Relaxed structures: SnSe on PtTeS

In the stack, the two sheets are strained by up to about 3% to share a cell.

The stack (Pt12S12Se16Sn16Te12), relaxed in r2SCAN+rVV10:
68
Lattice="9.9164 0 0 2.846 14.9468 0 0 0 22.5598" pbc="T T F"
Te 5.685 0.83 7
Te 9.206 2.057 6.978
Te 2.839 3.301 6.999
Te 6.388 4.558 7.033
Te 9.931 5.808 7.031
Te 3.551 7.066 7.019
Te 7.088 8.325 7.001
Te 10.638 9.556 7.01
Te 4.264 10.792 7.017
Te 7.807 12.034 6.998
Te 11.364 13.268 6.99
Te 5.003 14.522 7.002
Pt 3.549 1.235 8.445
Pt 0.708 3.719 8.439
Pt 4.247 4.986 8.447
Pt 8.503 9.97 8.448
Pt 9.225 13.703 8.426
Pt 2.853 14.94 8.419
Pt 7.089 2.477 8.453
Pt 7.79 6.254 8.451
Pt 11.332 7.492 8.458
Pt 4.958 8.728 8.457
Pt 12.048 11.21 8.457
Pt 5.679 12.456 8.451
S 7.808 0.398 9.63
S 1.408 1.632 9.637
S 7.119 14.121 9.647
S 4.953 2.9 9.655
S 8.505 4.162 9.653
S 2.113 5.397 9.654
S 5.652 6.661 9.662
S 9.194 7.924 9.657
S 2.818 9.15 9.661
S 6.368 10.383 9.659
S 9.913 11.63 9.655
S 3.56 12.881 9.657
Sn 0.481 0.25 12.587
Sn 4.548 2.093 12.624
Sn 6.887 7.719 12.599
Sn 10.949 9.575 12.571
Sn 5.083 11.427 12.588
Sn 9.155 13.307 12.598
Sn 8.621 3.94 12.692
Sn 2.801 5.831 12.676
Se 7.13 1.076 12.911
Se 1.317 2.954 12.884
Se 5.397 4.772 12.854
Se 9.472 6.615 12.866
Se 3.639 8.524 12.898
Se 7.705 10.406 12.886
Se 11.749 12.254 12.87
Se 5.887 14.12 12.891
Se 0.123 0.108 15.301
Se 6.523 7.572 15.299
Se 10.596 9.436 15.28
Se 4.752 11.31 15.3
Se 8.815 13.186 15.304
Se 4.196 1.978 15.356
Se 8.273 3.849 15.42
Se 2.442 5.716 15.383
Sn 7.456 1.168 15.596
Sn 1.621 3.033 15.581
Sn 5.694 4.892 15.56
Sn 9.772 6.76 15.566
Sn 3.939 8.636 15.582
Sn 8.016 10.507 15.57
Sn 12.082 12.373 15.559
Sn 6.228 14.245 15.58
